Relaxed structures: Pm-3m Ni3Ge(110) on P42/mnm MoO2(100)

3 cells of Ni3Ge(110) on 4 of MoO2(100), with [1-10] along [010]; the film is strained by +2.4% and −1.4% in the plane and −0.3% along its normal. The learned potential PET-MAD placed the film on the substrate, for up to three pairs of terminations. DFT then relaxed up to 6 Å on each side of the interface, with the rest of the substrate held and the rest of the film rigid, and the same atoms of each slab alone.

The interface (15 Ge, 20 Mo, 45 Ni and 40 O atoms), relaxed in r2SCAN+rVV10:
120
Lattice="0 4.912 0 -10.8228 0 0 0 0 38.4" pbc="T T F"
O -9.476 0.172 7.034
O -6.77 0.172 7.034
O -4.064 0.172 7.034
O -1.359 0.172 7.034
Mo -8.121 0.019 8.375
Mo -5.415 0.019 8.375
Mo -2.71 0.019 8.375
Mo -0.004 0.019 8.375
O -9.471 3.776 9.247
O -6.766 3.776 9.247
O -4.06 3.776 9.247
O -1.354 3.776 9.247
O -8.117 1.397 9.618
O -5.411 1.397 9.618
O -2.705 1.397 9.618
O 0.001 1.397 9.618
Mo -9.471 2.443 10.791
Mo -6.765 2.443 10.791
Mo -4.059 2.443 10.791
Mo -1.354 2.443 10.791
O -8.118 3.531 11.794
O -5.412 3.531 11.794
O -2.707 3.531 11.794
O -0.001 3.531 11.794
O -9.47 1.068 12.116
O -6.764 1.068 12.116
O -4.058 1.068 12.116
O -1.353 1.068 12.116
Mo -8.117 0 13.207
Mo -5.411 0 13.207
Mo -2.706 0 13.207
Mo 0 0 13.207
O -9.49 3.818 14.236
O -6.75 3.821 14.226
O -1.341 3.83 14.226
O -4.078 3.819 14.265
O -10.819 1.337 14.584
O -5.391 1.333 14.587
O -8.126 1.414 14.667
O -2.718 1.42 14.662
Mo -9.604 2.474 15.636
Mo -6.619 2.478 15.624
Mo -1.239 2.495 15.626
Mo -4.175 2.442 15.712
O -8.094 3.534 16.579
O -2.693 3.534 16.634
O -5.436 3.639 16.719
O -0.009 3.669 16.678
O -6.755 1.166 17.093
O -1.414 1.182 17.069
O -4.11 1.063 17.231
O -9.512 1.173 17.199
Mo -8.053 4.853 17.925
Mo -0.156 0.059 18.067
Mo -2.605 4.84 18.074
Mo -5.593 4.88 18.189
O -6.938 3.52 19
O -1.269 3.546 19.006
O -4.084 3.71 18.972
O -9.459 4.25 19.111
Ni -7.236 4.874 20.258
Ni -1.055 4.859 20.308
Ni -4.063 0.014 20.371
Ni -7.563 2.389 20.443
Ni -0.667 2.372 20.403
Ni -4.102 2.504 20.444
Ni -9.56 3.941 21.117
Ge -9.534 1.439 21.422
Ge -5.801 1.3 21.554
Ge -2.413 1.324 21.604
Ni -5.87 3.726 21.789
Ni -2.36 3.696 21.833
Ni -7.787 0.215 22.653
Ni -0.453 0.203 22.684
Ni -0.382 2.646 22.797
Ni -7.83 2.658 22.807
Ni -4.113 0.101 22.872
Ni -4.135 2.518 22.9
Ni -9.52 1.37 24.036
Ni -5.98 1.355 24.022
Ni -2.257 1.378 24.033
Ge -9.523 3.869 23.972
Ge -5.96 3.821 24.107
Ge -2.273 3.835 24.129
Ni -7.74 0.129 25.25
Ni -0.486 0.14 25.256
Ni -4.116 0.16 25.293
Ni -7.74 2.593 25.288
Ni -4.119 2.602 25.297
Ni -0.483 2.601 25.284
Ge -9.526 1.38 26.519
Ge -5.918 1.38 26.519
Ge -2.31 1.38 26.519
Ni -9.526 3.836 26.519
Ni -5.918 3.836 26.519
Ni -2.31 3.836 26.519
Ni -7.722 0.151 27.759
Ni -4.114 0.151 27.759
Ni -0.507 0.151 27.759
Ni -7.722 2.609 27.759
Ni -4.114 2.609 27.759
Ni -0.506 2.609 27.759
Ni -9.525 1.381 28.961
Ni -5.918 1.381 28.961
Ni -2.31 1.381 28.961
Ge -9.524 3.837 28.971
Ge -5.917 3.837 28.971
Ge -2.309 3.837 28.971
Ni -7.721 0.167 30.269
Ni -4.114 0.167 30.269
Ni -0.506 0.167 30.269
Ni -7.721 2.599 30.268
Ni -4.114 2.599 30.268
Ni -0.506 2.599 30.268
Ni -9.524 3.839 31.343
Ni -5.917 3.839 31.343
Ni -2.309 3.839 31.343
Ge -9.524 1.384 31.376
Ge -5.917 1.384 31.376
Ge -2.309 1.384 31.376

The strained slab of Pm-3m Ni3Ge(110) alone (15 Ge and 45 Ni atoms), relaxed in r2SCAN+rVV10:
60
Lattice="0 4.912 0 -10.8228 0 0 0 0 24" pbc="T T F"
Ni -7.711 0.151 6.564
Ni -4.103 0.151 6.564
Ni -0.496 0.151 6.564
Ni -7.712 2.636 6.565
Ni -4.105 2.636 6.565
Ni -0.497 2.636 6.565
Ge -9.515 1.392 7.537
Ge -5.908 1.392 7.537
Ge -2.3 1.392 7.537
Ni -9.515 3.849 7.679
Ni -5.908 3.849 7.679
Ni -2.3 3.849 7.679
Ni -7.712 0.17 8.92
Ni -4.104 0.17 8.92
Ni -0.497 0.17 8.92
Ni -7.712 2.615 8.92
Ni -4.104 2.615 8.92
Ni -0.497 2.615 8.92
Ni -9.516 1.391 10.094
Ni -5.909 1.391 10.094
Ni -2.301 1.391 10.094
Ge -9.515 3.847 10.119
Ge -5.908 3.847 10.119
Ge -2.3 3.847 10.119
Ni -7.712 0.165 11.356
Ni -4.105 0.165 11.356
Ni -0.497 0.165 11.356
Ni -7.713 2.614 11.356
Ni -4.105 2.614 11.356
Ni -0.497 2.614 11.356
Ge -9.516 1.39 12.58
Ge -5.909 1.39 12.58
Ge -2.301 1.39 12.58
Ni -9.516 3.846 12.58
Ni -5.909 3.846 12.58
Ni -2.301 3.846 12.58
Ni -7.713 0.161 13.819
Ni -4.105 0.161 13.819
Ni -0.497 0.161 13.819
Ni -7.712 2.619 13.82
Ni -4.105 2.619 13.82
Ni -0.497 2.619 13.82
Ni -9.516 1.391 15.022
Ni -5.908 1.391 15.022
Ni -2.301 1.391 15.022
Ge -9.515 3.847 15.032
Ge -5.908 3.847 15.032
Ge -2.3 3.847 15.032
Ni -7.712 0.177 16.329
Ni -4.104 0.177 16.329
Ni -0.497 0.177 16.329
Ni -7.712 2.609 16.329
Ni -4.104 2.609 16.329
Ni -0.497 2.609 16.329
Ge -9.515 1.393 17.436
Ge -5.907 1.393 17.436
Ge -2.3 1.393 17.436
Ni -9.515 3.849 17.404
Ni -5.908 3.849 17.404
Ni -2.3 3.849 17.404

The interface (15 Ge, 20 Mo, 45 Ni and 40 O atoms), relaxed in r2SCAN+rVV10:
120
Lattice="0 4.912 0 -10.8228 0 0 0 0 38.4" pbc="T T F"
O -9.476 0.172 6.933
O -6.77 0.172 6.933
O -4.064 0.172 6.933
O -1.359 0.172 6.933
Mo -8.121 0.019 8.273
Mo -5.415 0.019 8.273
Mo -2.71 0.019 8.273
Mo -0.004 0.019 8.273
O -9.471 3.776 9.146
O -6.766 3.776 9.146
O -4.06 3.776 9.146
O -1.354 3.776 9.146
O -8.117 1.397 9.517
O -5.411 1.397 9.517
O -2.705 1.397 9.517
O 0.001 1.397 9.517
Mo -9.471 2.443 10.689
Mo -6.765 2.443 10.689
Mo -4.059 2.443 10.689
Mo -1.354 2.443 10.689
O -8.118 3.531 11.693
O -5.412 3.531 11.693
O -2.707 3.531 11.693
O -0.001 3.531 11.693
O -9.47 1.068 12.014
O -6.764 1.068 12.014
O -4.058 1.068 12.014
O -1.353 1.068 12.014
Mo -8.117 0 13.106
Mo -5.411 0 13.106
Mo -2.706 0 13.106
Mo 0 0 13.106
O -9.492 3.807 14.129
O -6.749 3.817 14.104
O -4.084 3.814 14.138
O -1.34 3.806 14.095
O -10.794 1.313 14.499
O -5.408 1.328 14.5
O -8.125 1.415 14.577
O -2.722 1.415 14.559
Mo -6.639 2.503 15.522
Mo -1.21 2.474 15.51
Mo -9.598 2.455 15.599
Mo -4.198 2.457 15.582
O -8.096 3.607 16.427
O -2.678 3.562 16.419
O -0.026 3.685 16.547
O -5.434 3.684 16.596
O -6.802 1.249 17.005
O -1.394 1.195 16.973
O -4.123 1.138 17.118
O -9.563 1.158 17.163
Mo -2.629 4.788 17.804
Mo -8.046 4.856 17.868
Mo -5.644 0.038 18.049
Mo -0.236 4.904 18.075
O -1.461 3.537 18.811
O -9.479 3.905 18.831
O -6.914 3.646 18.925
O -4.038 4.012 18.866
Ni -8.262 3.858 20.349
Ge -1.009 1.367 20.569
Ge -4.809 1.459 20.625
Ni -1.014 3.816 20.57
Ni -4.762 3.88 20.554
Ge -8.271 1.418 20.65
Ni -10.042 0.147 21.742
Ni -2.899 0.19 21.694
Ni -10.032 2.616 21.747
Ni -2.893 2.608 21.688
Ni -6.536 0.181 21.767
Ni -6.548 2.665 21.809
Ni -4.705 1.404 23.008
Ni -1.062 1.4 22.962
Ge -8.307 3.859 23.002
Ge -4.671 3.86 22.995
Ge -1.089 3.858 22.993
Ni -8.294 1.391 23.07
Ni -10.119 0.183 24.237
Ni -6.477 0.171 24.246
Ni -2.874 0.192 24.209
Ni -10.114 2.634 24.24
Ni -2.874 2.633 24.208
Ni -6.484 2.63 24.269
Ge -8.296 1.413 25.52
Ge -4.681 1.413 25.502
Ge -1.082 1.413 25.493
Ni -8.3 3.872 25.46
Ni -4.671 3.869 25.459
Ni -1.088 3.868 25.461
Ni -10.098 0.183 26.713
Ni -6.49 0.183 26.713
Ni -2.883 0.183 26.713
Ni -10.098 2.639 26.713
Ni -6.49 2.639 26.713
Ni -2.883 2.639 26.713
Ge -8.293 3.868 27.941
Ge -4.685 3.868 27.941
Ge -1.078 3.868 27.941
Ni -8.294 1.412 27.969
Ni -4.686 1.412 27.969
Ni -1.079 1.412 27.969
Ni -10.097 0.191 29.145
Ni -6.489 0.191 29.145
Ni -2.882 0.191 29.145
Ni -10.097 2.636 29.145
Ni -6.489 2.636 29.145
Ni -2.882 2.636 29.145
Ni -8.293 3.87 30.384
Ni -4.686 3.87 30.384
Ni -1.078 3.87 30.384
Ge -8.293 1.413 30.526
Ge -4.685 1.413 30.526
Ge -1.077 1.413 30.526
Ni -10.096 0.173 31.5
Ni -6.488 0.173 31.5
Ni -2.881 0.173 31.5
Ni -10.097 2.657 31.5
Ni -6.49 2.657 31.5
Ni -2.882 2.657 31.5

The strained slab of Pm-3m Ni3Ge(110) alone (15 Ge and 45 Ni atoms), relaxed in r2SCAN+rVV10:
60
Lattice="0 4.912 0 -10.8228 0 0 0 0 24" pbc="T T F"
Ge -8.282 1.435 6.559
Ge -4.674 1.435 6.559
Ge -1.067 1.435 6.559
Ni -8.282 3.891 6.567
Ni -4.674 3.891 6.567
Ni -1.067 3.891 6.567
Ni -10.086 0.215 7.66
Ni -6.478 0.215 7.66
Ni -2.871 0.215 7.66
Ni -10.086 2.654 7.66
Ni -6.478 2.654 7.66
Ni -2.871 2.654 7.66
Ge -8.282 3.89 8.945
Ge -4.674 3.89 8.945
Ge -1.067 3.89 8.945
Ni -8.282 1.434 8.972
Ni -4.674 1.434 8.972
Ni -1.067 1.434 8.972
Ni -10.086 0.204 10.171
Ni -6.478 0.204 10.171
Ni -2.871 0.204 10.171
Ni -10.086 2.662 10.171
Ni -6.478 2.662 10.171
Ni -2.871 2.662 10.171
Ge -8.282 1.433 11.433
Ge -4.674 1.433 11.433
Ge -1.067 1.433 11.433
Ni -8.282 3.889 11.407
Ni -4.675 3.889 11.407
Ni -1.067 3.889 11.407
Ni -10.086 0.205 12.648
Ni -6.478 0.205 12.648
Ni -2.871 0.205 12.648
Ni -10.086 2.661 12.648
Ni -6.478 2.661 12.648
Ni -2.871 2.661 12.648
Ni -8.282 1.434 13.903
Ni -4.675 1.434 13.903
Ni -1.067 1.434 13.903
Ge -8.281 3.89 13.875
Ge -4.674 3.89 13.875
Ge -1.066 3.89 13.875
Ni -10.085 0.213 15.079
Ni -6.478 0.213 15.079
Ni -2.87 0.213 15.079
Ni -10.085 2.658 15.079
Ni -6.477 2.658 15.079
Ni -2.87 2.658 15.079
Ni -8.281 3.892 16.318
Ni -4.674 3.892 16.318
Ni -1.066 3.892 16.318
Ge -8.281 1.435 16.46
Ge -4.673 1.435 16.46
Ge -1.066 1.435 16.46
Ni -10.084 0.195 17.435
Ni -6.476 0.195 17.435
Ni -2.869 0.195 17.435
Ni -10.085 2.679 17.434
Ni -6.478 2.679 17.434
Ni -2.87 2.679 17.434
